Relaxed structures from a DFT study of a vacancy of O next to interstitial H in HfO2 (Pca21)

They can include metastable forms and reference structures, such as a clean host or a free molecule. Learned potentials proposed many of the starting structures, and made any amorphous part.

A periodic cell (HHf48O95, charge -1), relaxed in HSE06:
144
Lattice="-5.245 -10.0681 5.0615 -5.245 5.0341 -10.1229 5.245 -5.0341 -10.1229" pbc="T T T"
Hf -0.179 -1.159 -17.738
O -1.414 -4.842 -16.451
O -1.4 0.2 -16.451
O -0.691 -2.158 -15.859
Hf -2.45 -6.198 -15.188
Hf 0.174 -3.848 -15.17
Hf -2.437 -1.162 -15.171
Hf -4.958 -8.912 -15.102
O -3.843 -5.236 -13.913
O -1.218 -4.827 -13.912
O -3.829 -0.179 -13.908
O -1.203 0.198 -13.914
O -1.907 -7.213 -13.409
O -4.535 -2.861 -13.366
O 0.705 -2.862 -13.357
O -1.925 -2.161 -13.351
O -4.547 -7.932 -13.321
Hf -2.806 -8.968 -12.708
Hf -0.19 -6.221 -12.652
Hf -0.172 -1.172 -12.651
Hf -5.418 -6.21 -12.637
Hf -2.794 -3.861 -12.646
Hf 2.457 -3.867 -12.641
Hf -2.798 1.196 -12.626
O -4.016 -10.269 -11.422
O -1.393 -9.887 -11.369
O -4.037 -5.217 -11.382
O 1.201 -5.223 -11.386
O -1.42 -4.854 -11.384
O 3.828 -4.873 -11.408
O -4.03 -0.181 -11.378
O -1.41 0.192 -11.384
O -5.943 -2.175 -10.856
O -3.332 -7.9 -10.838
O -5.948 -7.2 -10.826
O -0.705 -7.208 -10.837
O -3.326 -2.863 -10.836
O 1.91 -2.872 -10.832
O -0.706 -2.169 -10.838
O -3.335 2.196 -10.822
Hf -2.431 -11.246 -10.108
Hf -5.054 -8.895 -10.132
Hf 0.163 -8.905 -10.109
Hf -2.461 -6.23 -10.118
Hf 2.79 -6.2 -10.128
Hf -5.075 -3.858 -10.11
Hf 0.162 -3.865 -10.121
Hf -2.452 -1.172 -10.117
Hf -5.064 1.192 -10.11
O -3.826 -10.254 -8.869
O -3.835 -5.224 -8.85
O 1.4 -5.224 -8.857
O -6.452 -4.856 -8.854
O -1.217 -4.848 -8.853
O 4.016 -4.83 -8.87
O -3.833 -0.192 -8.851
O -6.455 0.189 -8.858
O -1.215 0.192 -8.861
O -1.189 -9.906 -8.828
O -7.128 -2.191 -8.363
O -1.911 -12.244 -8.283
O -4.542 -7.897 -8.3
O 0.703 -7.889 -8.314
O -7.167 -7.201 -8.304
O -1.915 -7.215 -8.309
O 3.319 -7.2 -8.323
O -4.531 -2.858 -8.31
O 0.705 -2.865 -8.311
O -1.915 -2.174 -8.312
O -4.556 2.152 -8.281
Hf -2.785 -8.906 -7.583
Hf 2.446 -8.879 -7.586
Hf -5.43 -6.217 -7.565
Hf -0.169 -6.204 -7.59
Hf -2.795 -3.863 -7.588
Hf 2.452 -3.864 -7.592
Hf -8.04 -3.837 -7.61
Hf -5.412 -1.167 -7.592
Hf -0.171 -1.175 -7.597
Hf -2.798 1.184 -7.579
Hf -0.135 -11.292 -7.53
O -4.038 -10.253 -6.332
O 1.188 -10.174 -6.324
O -1.422 -9.89 -6.307
O -9.271 -5.231 -6.293
O -4.037 -5.219 -6.318
O 1.214 -5.215 -6.325
O -6.663 -4.799 -6.313
O -1.411 -4.844 -6.324
O -4.035 -0.191 -6.319
O -1.408 0.177 -6.336
O -8.669 -2.656 -6.023
O -3.334 -7.89 -5.783
O 1.921 -7.868 -5.77
O -5.976 -7.184 -5.759
O -0.709 -7.201 -5.787
O -3.333 -2.864 -5.779
O 1.921 -2.866 -5.771
O -5.957 -2.171 -5.787
O -0.705 -2.174 -5.784
O -0.713 -12.259 -5.732
O -3.313 2.157 -5.749
Hf -2.448 -11.261 -5.051
Hf -5.086 -8.881 -5.069
Hf -2.453 -6.204 -5.056
Hf 0.175 -3.854 -5.051
Hf -2.456 -1.174 -5.059
Hf 0.161 -8.876 -5.048
Hf -7.745 -6.119 -4.993
Hf -5.08 -3.859 -5.049
H -8.335 -4.186 -4.498
O -3.842 -10.259 -3.801
O -1.213 -9.88 -3.785
O -3.812 -5.219 -3.787
O -6.396 -4.909 -3.756
O -1.204 -4.849 -3.795
O -3.838 -0.193 -3.789
O -1.215 0.183 -3.809
O -4.537 -7.907 -3.259
O -1.908 -7.213 -3.26
O -1.913 -2.176 -3.258
O -1.927 -12.225 -3.216
O -7.184 -7.193 -3.202
O -4.535 -2.863 -3.249
O 0.701 -2.859 -3.242
Hf -2.787 -8.903 -2.538
Hf -5.393 -6.236 -2.5
Hf -0.164 -6.203 -2.525
Hf -2.789 -3.854 -2.519
Hf -0.18 -1.166 -2.517
O -4.021 -10.27 -1.27
O -1.406 -9.881 -1.261
O -4.023 -5.225 -1.254
O -1.404 -4.849 -1.267
O -3.325 -7.896 -0.748
O -5.95 -7.225 -0.715
O -3.335 -2.863 -0.721
O -0.721 -2.184 -0.728
Hf -2.448 -11.248 0.009
Hf -5.072 -8.911 -0.013
Hf -2.447 -6.208 -0.002
O -3.839 -10.263 1.275
O -3.816 -5.225 1.278
O -4.543 -7.898 1.733

A periodic cell (HHf48O95, charge -3), relaxed in HSE06:
144
Lattice="-5.245 -10.0681 5.0615 -5.245 5.0341 -10.1229 5.245 -5.0341 -10.1229" pbc="T T T"
Hf -0.106 -1.236 -17.716
O -1.415 -4.855 -16.459
O -1.39 0.175 -16.476
O -0.7 -2.148 -15.858
Hf 0.199 -3.859 -15.25
Hf -2.442 -6.197 -15.17
Hf -2.437 -1.174 -15.197
O -3.833 -5.204 -13.907
O -1.205 -4.821 -13.933
O -3.845 -0.208 -13.937
O -1.206 0.169 -13.947
O -1.92 -7.173 -13.357
O -4.551 -2.855 -13.363
O 0.701 -2.867 -13.364
O -1.933 -2.155 -13.36
O -4.523 -7.856 -13.344
Hf -0.161 -6.189 -12.669
Hf 2.463 -3.884 -12.658
Hf -0.172 -1.185 -12.662
Hf -2.851 1.178 -12.709
Hf -2.748 -8.866 -12.613
Hf -5.414 -6.197 -12.643
Hf -2.799 -3.836 -12.647
O -4.007 -10.265 -11.356
O -4.031 -5.214 -11.372
O 1.205 -5.213 -11.395
O 3.813 -4.877 -11.373
O -1.414 -4.825 -11.395
O -4.028 -0.114 -11.358
O -1.431 0.228 -11.419
O -1.402 -9.849 -11.336
O -3.595 2.438 -11.284
O -5.943 -7.214 -10.862
O -3.331 -7.885 -10.802
O -0.73 -7.185 -10.844
O 1.919 -2.864 -10.843
O -3.334 -2.841 -10.84
O -5.948 -2.204 -10.822
O -0.715 -2.151 -10.849
Hf -2.434 -11.257 -10.106
Hf -5.074 -8.897 -10.116
Hf 0.139 -8.879 -10.103
Hf -2.457 -6.185 -10.115
Hf 2.821 -6.232 -10.133
Hf -5.077 -3.862 -10.088
Hf 0.166 -3.844 -10.133
Hf -2.483 -1.114 -10.134
Hf -4.885 1.395 -9.862
H -4.831 3.212 -9.364
O 1.409 -5.241 -8.876
O -6.448 -4.881 -8.862
O 4.034 -4.859 -8.861
O -1.208 -4.848 -8.872
O -6.494 0.193 -8.899
O -1.216 0.17 -8.873
O -3.831 -10.254 -8.842
O -1.223 -9.876 -8.819
O -3.832 -5.227 -8.829
O -3.9 -0.284 -8.821
O -7.127 -7.248 -8.373
O -1.925 -12.235 -8.266
O -4.554 -7.901 -8.271
O 0.723 -7.893 -8.296
O 3.394 -7.254 -8.34
O -1.912 -7.217 -8.323
O -4.563 -2.883 -8.282
O 0.714 -2.866 -8.338
O -7.159 -2.189 -8.292
O -1.927 -2.18 -8.34
Hf -0.167 -11.253 -7.583
Hf -2.809 -8.889 -7.579
Hf 2.462 -8.917 -7.606
Hf -0.177 -6.213 -7.61
Hf 2.474 -3.881 -7.624
Hf -2.815 -3.834 -7.573
Hf -0.182 -1.172 -7.603
Hf -5.429 -1.133 -7.602
Hf -2.866 1.192 -7.606
Hf -5.477 -6.202 -7.529
Hf -8.03 -3.881 -7.523
O 1.23 -5.252 -6.361
O -1.419 -4.877 -6.357
O -4.044 -10.261 -6.322
O 1.206 -10.244 -6.317
O -1.422 -9.873 -6.308
O -4.039 -5.263 -6.291
O -9.359 -5.135 -6.299
O -6.618 -4.809 -6.332
O -3.987 -0.262 -6.297
O -1.356 0.184 -6.324
O -0.732 -2.223 -5.874
O -0.707 -12.235 -5.773
O -3.358 -7.889 -5.77
O 1.932 -7.903 -5.778
O -0.71 -7.215 -5.802
O -3.331 -2.894 -5.773
O 1.938 -2.884 -5.848
O -8.579 -2.823 -5.759
O -6.081 -7.234 -5.695
O -5.946 -2.156 -5.741
O -3.282 2.139 -5.694
Hf -2.454 -11.243 -5.061
Hf -5.097 -8.895 -5.061
Hf 0.161 -3.885 -5.134
Hf -2.43 -1.176 -5.08
Hf 0.171 -13.91 -5.023
Hf 0.17 -8.877 -5.047
Hf -2.454 -6.198 -5.04
Hf -5.11 -3.885 -5.045
Hf -7.89 -6.495 -4.802
O -3.837 -10.25 -3.798
O -1.212 -9.888 -3.795
O -3.799 -5.204 -3.757
O -1.18 -4.859 -3.831
O -3.826 -0.19 -3.798
O -1.185 0.16 -3.772
O -9.026 -5.108 -3.718
O -6.433 -4.86 -3.745
O 0.713 -2.835 -3.477
O -1.906 -12.248 -3.271
O -4.564 -7.891 -3.251
O -1.904 -7.24 -3.279
O -1.914 -2.19 -3.337
O -4.558 -2.853 -3.23
O -7.178 -7.119 -2.942
Hf -2.799 -8.892 -2.526
Hf -5.382 -6.183 -2.476
Hf -0.182 -6.176 -2.478
Hf -2.765 -3.812 -2.484
Hf -0.115 -1.282 -2.467
O -1.549 -5.018 -1.362
O -4.022 -10.284 -1.262
O -1.417 -9.887 -1.264
O -4.077 -5.191 -1.215
O -0.928 -2.371 -0.943
O -3.333 -7.902 -0.75
O -3.409 -2.84 -0.707
O -5.894 -7.17 -0.604
Hf -2.459 -11.263 -0.002
Hf -5.07 -8.917 0.03
Hf -2.467 -6.217 0.014
O -3.788 -10.246 1.28
O -3.854 -5.227 1.284
O -4.533 -7.89 1.824

A periodic cell (HHf48O95, charge -1), relaxed in DD-r2SCAN (21.2% exact exchange):
144
Lattice="-5.2256 -10.0338 5.043 -5.2256 5.0169 -10.086 5.2256 -5.0169 -10.086" pbc="T T T"
Hf -0.177 -1.152 -17.675
O -1.403 -4.819 -16.393
O -1.388 0.206 -16.393
O -0.684 -2.142 -15.79
Hf -2.444 -6.173 -15.136
Hf 0.172 -3.837 -15.116
Hf -2.43 -1.154 -15.118
Hf -4.943 -8.882 -15.049
O -3.838 -5.223 -13.864
O -1.223 -4.804 -13.863
O -3.823 -0.183 -13.86
O -1.208 0.204 -13.865
O -1.908 -7.182 -13.352
O -4.539 -7.912 -13.262
O -4.526 -2.858 -13.306
O 0.695 -2.86 -13.298
O -1.925 -2.145 -13.291
Hf -2.795 -8.936 -12.661
Hf -5.398 -6.187 -12.593
Hf -0.189 -6.196 -12.607
Hf 2.449 -3.854 -12.596
Hf -2.784 -3.848 -12.602
Hf -0.171 -1.165 -12.607
Hf -2.787 1.19 -12.582
O -3.994 -10.24 -11.382
O 3.824 -4.846 -11.365
O -1.382 -9.847 -11.329
O -4.015 -5.205 -11.343
O 1.204 -5.211 -11.347
O -1.407 -4.831 -11.345
O -4.008 -0.185 -11.339
O -1.399 0.198 -11.345
O -3.315 -7.879 -10.787
O -5.92 -7.168 -10.776
O -0.698 -7.176 -10.788
O -3.308 -2.86 -10.785
O 1.908 -2.869 -10.782
O -5.916 -2.16 -10.806
O -0.698 -2.154 -10.788
O -3.318 2.183 -10.772
Hf -2.424 -11.205 -10.074
Hf -5.038 -8.866 -10.096
Hf 0.161 -8.875 -10.073
Hf -2.454 -6.205 -10.082
Hf 2.779 -6.175 -10.092
Hf 0.16 -3.853 -10.086
Hf -5.059 -3.846 -10.075
Hf -2.445 -1.166 -10.082
Hf -5.048 1.186 -10.074
O -3.821 -10.224 -8.838
O -1.193 -9.866 -8.798
O -3.83 -5.211 -8.819
O 1.386 -5.21 -8.827
O -6.438 -4.833 -8.824
O -1.221 -4.825 -8.823
O 3.993 -4.807 -8.839
O -3.828 -0.197 -8.822
O -6.441 0.195 -8.827
O -1.22 0.198 -8.83
O -4.532 -7.876 -8.258
O 0.693 -7.868 -8.273
O -7.147 -7.169 -8.265
O -1.915 -7.182 -8.269
O 3.299 -7.166 -8.282
O -4.522 -2.855 -8.269
O 0.694 -2.863 -8.27
O -7.108 -2.177 -8.324
O -1.915 -2.159 -8.271
O -1.911 -12.193 -8.241
O -4.548 2.136 -8.239
Hf -2.775 -8.877 -7.557
Hf 2.436 -8.849 -7.56
Hf -0.169 -6.18 -7.564
Hf -2.786 -3.85 -7.562
Hf 2.443 -3.851 -7.566
Hf -8.013 -3.826 -7.585
Hf -5.393 -1.161 -7.566
Hf -0.17 -1.169 -7.571
Hf -2.788 1.178 -7.553
Hf -0.133 -11.251 -7.504
Hf -5.411 -6.193 -7.539
O -4.016 -10.224 -6.311
O 1.19 -10.141 -6.301
O -1.41 -9.849 -6.286
O -9.232 -5.216 -6.274
O -4.016 -5.206 -6.296
O 1.216 -5.202 -6.304
O -6.634 -4.776 -6.291
O -1.399 -4.82 -6.303
O -4.014 -0.196 -6.299
O -1.397 0.182 -6.315
O -8.638 -2.648 -5.999
O -3.316 -7.87 -5.751
O -0.701 -7.168 -5.755
O -5.931 -2.156 -5.755
O -0.697 -2.158 -5.752
O -0.707 -12.208 -5.7
O 1.919 -7.848 -5.738
O -5.95 -7.152 -5.727
O -3.316 -2.861 -5.747
O 1.919 -2.863 -5.739
O -3.296 2.143 -5.717
Hf -5.069 -8.852 -5.051
Hf -2.441 -11.219 -5.035
Hf 0.158 -8.847 -5.031
Hf -2.446 -6.18 -5.038
Hf -7.718 -6.098 -4.974
Hf -5.063 -3.847 -5.031
Hf 0.172 -3.842 -5.035
Hf -2.449 -1.167 -5.042
H -8.311 -4.172 -4.476
O -3.837 -10.229 -3.79
O -1.217 -9.841 -3.773
O -3.805 -5.206 -3.773
O -1.208 -4.826 -3.783
O -3.833 -0.197 -3.778
O -1.219 0.19 -3.796
O -6.375 -4.889 -3.743
O -1.928 -12.175 -3.193
O -4.527 -7.887 -3.237
O -7.164 -7.162 -3.179
O -1.908 -7.181 -3.238
O -4.525 -2.859 -3.226
O 0.692 -2.856 -3.22
O -1.913 -2.16 -3.235
Hf -2.777 -8.874 -2.53
Hf -5.372 -6.211 -2.492
Hf -0.164 -6.179 -2.517
Hf -2.779 -3.842 -2.511
Hf -0.179 -1.159 -2.509
O -4 -10.24 -1.268
O -1.394 -9.841 -1.259
O -4.002 -5.211 -1.25
O -1.392 -4.826 -1.263
O -3.309 -7.875 -0.736
O -5.924 -7.192 -0.702
O -3.318 -2.859 -0.707
O -0.714 -2.169 -0.716
Hf -2.44 -11.208 0.006
Hf -5.055 -8.882 -0.016
Hf -2.44 -6.185 -0.002
O -3.834 -10.234 1.267
O -3.811 -5.213 1.273
O -4.535 -7.877 1.734

A periodic cell (HHf48O95, charge -3), relaxed in DD-r2SCAN (21.2% exact exchange):
144
Lattice="-5.2256 -10.0338 5.043 -5.2256 5.0169 -10.086 5.2256 -5.0169 -10.086" pbc="T T T"
Hf -0.099 -1.233 -17.651
O -1.401 -4.834 -16.397
O -1.373 0.18 -16.416
O -3.291 -2.866 -15.829
O -0.686 -2.133 -15.785
Hf 0.201 -3.847 -15.19
Hf -2.431 -6.173 -15.114
Hf -2.425 -1.167 -15.141
O -3.823 -5.191 -13.857
O -1.205 -4.798 -13.881
O -3.835 -0.213 -13.888
O -1.207 0.175 -13.896
O -4.509 -7.835 -13.282
O -1.914 -7.141 -13.296
O -4.536 -2.853 -13.301
O 0.695 -2.865 -13.298
O -1.928 -2.14 -13.299
Hf -2.835 1.173 -12.667
Hf -2.733 -8.838 -12.567
Hf -5.391 -6.173 -12.597
Hf -0.155 -6.166 -12.621
Hf 2.46 -3.873 -12.612
Hf -2.783 -3.825 -12.6
Hf -0.168 -1.178 -12.615
O 1.214 -5.202 -11.353
O -1.397 -4.803 -11.353
O -1.416 0.233 -11.377
O -3.981 -10.236 -11.315
O -1.385 -9.809 -11.295
O -4.004 -5.202 -11.331
O 3.813 -4.856 -11.332
O -4.002 -0.116 -11.319
O -3.579 2.432 -11.246
O -3.31 -7.866 -10.75
O -5.911 -7.182 -10.811
O -0.717 -7.153 -10.791
O 1.923 -2.862 -10.79
O -3.313 -2.839 -10.788
O -5.916 -2.189 -10.771
O -0.702 -2.135 -10.796
Hf -2.422 -11.216 -10.07
Hf -5.053 -8.869 -10.08
Hf 0.143 -8.851 -10.065
Hf -2.445 -6.163 -10.077
Hf 2.814 -6.207 -10.096
Hf -5.056 -3.851 -10.052
Hf 0.169 -3.833 -10.096
Hf -2.47 -1.11 -10.096
Hf -4.863 1.389 -9.832
H -4.823 3.195 -9.324
O -6.47 0.2 -8.862
O -3.821 -10.225 -8.811
O -1.223 -9.837 -8.788
O -3.824 -5.216 -8.796
O 1.398 -5.228 -8.845
O -6.43 -4.856 -8.827
O -1.21 -4.823 -8.838
O 4.016 -4.837 -8.83
O -3.887 -0.283 -8.791
O -1.214 0.177 -8.841
O 0.715 -7.875 -8.251
O -7.1 -7.217 -8.337
O -1.908 -7.185 -8.281
O 3.375 -7.219 -8.295
O 0.709 -2.863 -8.296
O -1.922 -2.166 -8.298
O -1.92 -12.185 -8.223
O -4.54 -7.882 -8.229
O -4.548 -2.879 -8.241
O -7.136 -2.173 -8.249
Hf -0.162 -11.213 -7.555
Hf -2.794 -8.861 -7.551
Hf 2.457 -8.887 -7.577
Hf -0.173 -6.19 -7.582
Hf 2.469 -3.869 -7.596
Hf -0.177 -1.164 -7.577
Hf -5.405 -1.132 -7.572
Hf -2.851 1.192 -7.579
Hf -5.452 -6.178 -7.503
Hf -7.997 -3.87 -7.495
Hf -2.8 -3.825 -7.545
O -4.017 -10.231 -6.299
O 1.211 -10.214 -6.293
O -1.406 -9.833 -6.285
O -4.014 -5.248 -6.267
O 1.236 -5.239 -6.339
O -9.312 -5.124 -6.269
O -1.405 -4.855 -6.333
O -6.586 -4.791 -6.306
O -3.965 -0.261 -6.278
O -1.342 0.192 -6.303
O -0.698 -7.181 -5.768
O 1.941 -2.881 -5.817
O -0.72 -2.207 -5.845
O -0.695 -12.185 -5.74
O -3.335 -7.868 -5.737
O -6.049 -7.203 -5.664
O -3.31 -2.887 -5.744
O -8.538 -2.818 -5.727
O -5.915 -2.143 -5.708
O -3.258 2.123 -5.653
Hf 0.163 -3.872 -5.117
Hf -2.418 -1.168 -5.064
Hf 0.174 -13.864 -5.003
Hf -2.442 -11.203 -5.043
Hf -5.075 -8.866 -5.042
Hf 0.172 -8.848 -5.028
Hf -2.442 -6.175 -5.019
Hf -5.085 -3.872 -5.023
Hf -7.856 -6.465 -4.789
O -3.826 -10.219 -3.784
O -1.212 -9.847 -3.781
O -1.179 -4.834 -3.814
O -3.816 -0.194 -3.785
O -1.183 0.167 -3.76
O -3.786 -5.189 -3.742
O -8.995 -5.091 -3.704
O -6.411 -4.837 -3.734
O 0.71 -2.831 -3.462
O -1.897 -7.207 -3.254
O -1.907 -2.173 -3.32
O -1.901 -12.199 -3.248
O -4.548 -7.869 -3.228
O -4.54 -2.849 -3.204
O -7.157 -7.081 -2.918
Hf -2.785 -8.862 -2.516
Hf -5.357 -6.158 -2.467
Hf -0.176 -6.153 -2.469
Hf -2.744 -3.796 -2.471
Hf -0.107 -1.276 -2.459
O -3.997 -10.253 -1.257
O -1.401 -9.846 -1.258
O -1.526 -4.992 -1.348
O -4.048 -5.178 -1.211
O -0.926 -2.366 -0.942
O -3.311 -7.88 -0.735
O -3.389 -2.836 -0.689
O -5.862 -7.137 -0.59
Hf -2.447 -11.223 -0.001
Hf -5.047 -8.886 0.03
Hf -2.453 -6.192 0.015
O -3.778 -10.218 1.278
O -3.842 -5.213 1.28
O -4.518 -7.87 1.831

A periodic cell (HHf48O95, charge -1), relaxed in r2SCAN:
144
Lattice="-5.2462 -10.0603 5.0588 -5.2462 5.0301 -10.1176 5.2462 -5.0301 -10.1176" pbc="T T T"
Hf -0.183 -1.156 -17.733
O -1.412 -4.829 -16.442
O -1.398 0.208 -16.443
O -0.684 -2.147 -15.837
Hf -2.452 -6.188 -15.185
Hf 0.173 -3.847 -15.165
Hf -2.44 -1.158 -15.167
Hf -4.961 -8.906 -15.097
O -3.849 -5.239 -13.906
O -1.223 -4.815 -13.904
O -3.834 -0.186 -13.902
O -1.209 0.207 -13.907
O -1.916 -7.203 -13.396
O -4.555 -7.933 -13.303
O -4.545 -2.865 -13.348
O 0.696 -2.866 -13.338
O -1.935 -2.151 -13.332
Hf -2.805 -8.961 -12.702
Hf -5.42 -6.204 -12.634
Hf -0.191 -6.213 -12.65
Hf -2.796 -3.859 -12.643
Hf 2.457 -3.865 -12.638
Hf -0.173 -1.168 -12.65
Hf -2.799 1.194 -12.624
O -4.014 -10.268 -11.422
O -1.391 -9.87 -11.362
O -4.036 -5.22 -11.376
O 1.204 -5.226 -11.381
O 3.833 -4.857 -11.4
O -1.418 -4.842 -11.378
O -4.028 -0.188 -11.373
O -1.408 0.2 -11.379
O -3.326 -7.899 -10.819
O -5.943 -7.187 -10.809
O -0.7 -7.195 -10.823
O -3.319 -2.867 -10.818
O 1.918 -2.876 -10.815
O -5.937 -2.166 -10.84
O -0.699 -2.16 -10.821
O -3.328 2.188 -10.806
Hf -2.433 -11.235 -10.109
Hf -5.057 -8.89 -10.132
Hf 0.162 -8.898 -10.107
Hf -2.463 -6.221 -10.115
Hf 2.789 -6.192 -10.127
Hf -5.078 -3.856 -10.109
Hf 0.161 -3.863 -10.12
Hf -2.454 -1.168 -10.116
Hf -5.066 1.19 -10.11
O -3.833 -10.252 -8.867
O 1.396 -5.226 -8.853
O 4.013 -4.819 -8.866
O -6.461 0.198 -8.853
O -1.22 0.202 -8.856
O -1.194 -9.89 -8.823
O -3.84 -5.227 -8.845
O -6.457 -4.844 -8.849
O -1.221 -4.835 -8.848
O -3.839 -0.198 -8.847
O -1.921 -12.225 -8.268
O -4.552 -7.896 -8.284
O 0.694 -7.888 -8.299
O -7.177 -7.188 -8.289
O -1.924 -7.201 -8.294
O 3.309 -7.187 -8.308
O -4.541 -2.861 -8.295
O 0.696 -2.868 -8.295
O -7.137 -2.182 -8.349
O -1.924 -2.164 -8.297
O -4.565 2.147 -8.269
Hf -2.787 -8.9 -7.584
Hf 2.445 -8.873 -7.587
Hf -5.432 -6.209 -7.564
Hf -0.17 -6.196 -7.59
Hf -2.797 -3.86 -7.588
Hf 2.451 -3.862 -7.592
Hf -8.043 -3.835 -7.61
Hf -5.414 -1.163 -7.592
Hf -0.172 -1.171 -7.598
Hf -2.799 1.182 -7.579
Hf -0.137 -11.279 -7.531
O -4.036 -10.253 -6.33
O 1.19 -10.171 -6.32
O -1.421 -9.872 -6.304
O -9.273 -5.236 -6.287
O -4.036 -5.221 -6.314
O 1.217 -5.217 -6.322
O -6.664 -4.785 -6.308
O -1.41 -4.831 -6.321
O -4.034 -0.197 -6.317
O -1.406 0.186 -6.332
O -8.661 -2.661 -6.011
O -3.328 -7.889 -5.769
O 1.928 -7.868 -5.756
O -0.702 -7.187 -5.772
O -3.327 -2.867 -5.765
O 1.929 -2.869 -5.757
O -5.95 -2.16 -5.773
O -0.698 -2.164 -5.77
O -0.705 -12.24 -5.718
O -5.972 -7.171 -5.743
O -3.308 2.15 -5.735
Hf -2.449 -11.249 -5.053
Hf -5.088 -8.875 -5.071
Hf -2.455 -6.196 -5.057
Hf 0.173 -3.852 -5.053
Hf -2.458 -1.17 -5.06
Hf 0.159 -8.87 -5.049
Hf -7.746 -6.114 -4.992
Hf -5.082 -3.856 -5.05
H -8.354 -4.201 -4.481
O -3.847 -10.258 -3.8
O -1.217 -9.865 -3.783
O -3.816 -5.222 -3.783
O -6.397 -4.899 -3.754
O -1.208 -4.837 -3.793
O -3.843 -0.2 -3.788
O -1.22 0.192 -3.807
O -1.935 -12.21 -3.205
O -4.548 -7.908 -3.247
O -7.197 -7.177 -3.185
O -1.917 -7.201 -3.248
O -4.544 -2.866 -3.236
O 0.692 -2.863 -3.23
O -1.922 -2.166 -3.246
Hf -2.788 -8.897 -2.54
Hf -5.392 -6.228 -2.502
Hf -0.165 -6.195 -2.528
Hf -2.79 -3.851 -2.521
Hf -0.181 -1.161 -2.52
O -4.019 -10.269 -1.27
O -1.404 -9.866 -1.261
O -4.022 -5.227 -1.252
O -1.402 -4.837 -1.266
O -3.319 -7.895 -0.737
O -5.944 -7.211 -0.702
O -3.33 -2.866 -0.71
O -0.716 -2.175 -0.717
Hf -2.449 -11.237 0.005
Hf -5.074 -8.905 -0.017
Hf -2.448 -6.201 -0.005
O -3.844 -10.263 1.274
O -3.822 -5.229 1.278
O -4.555 -7.898 1.743
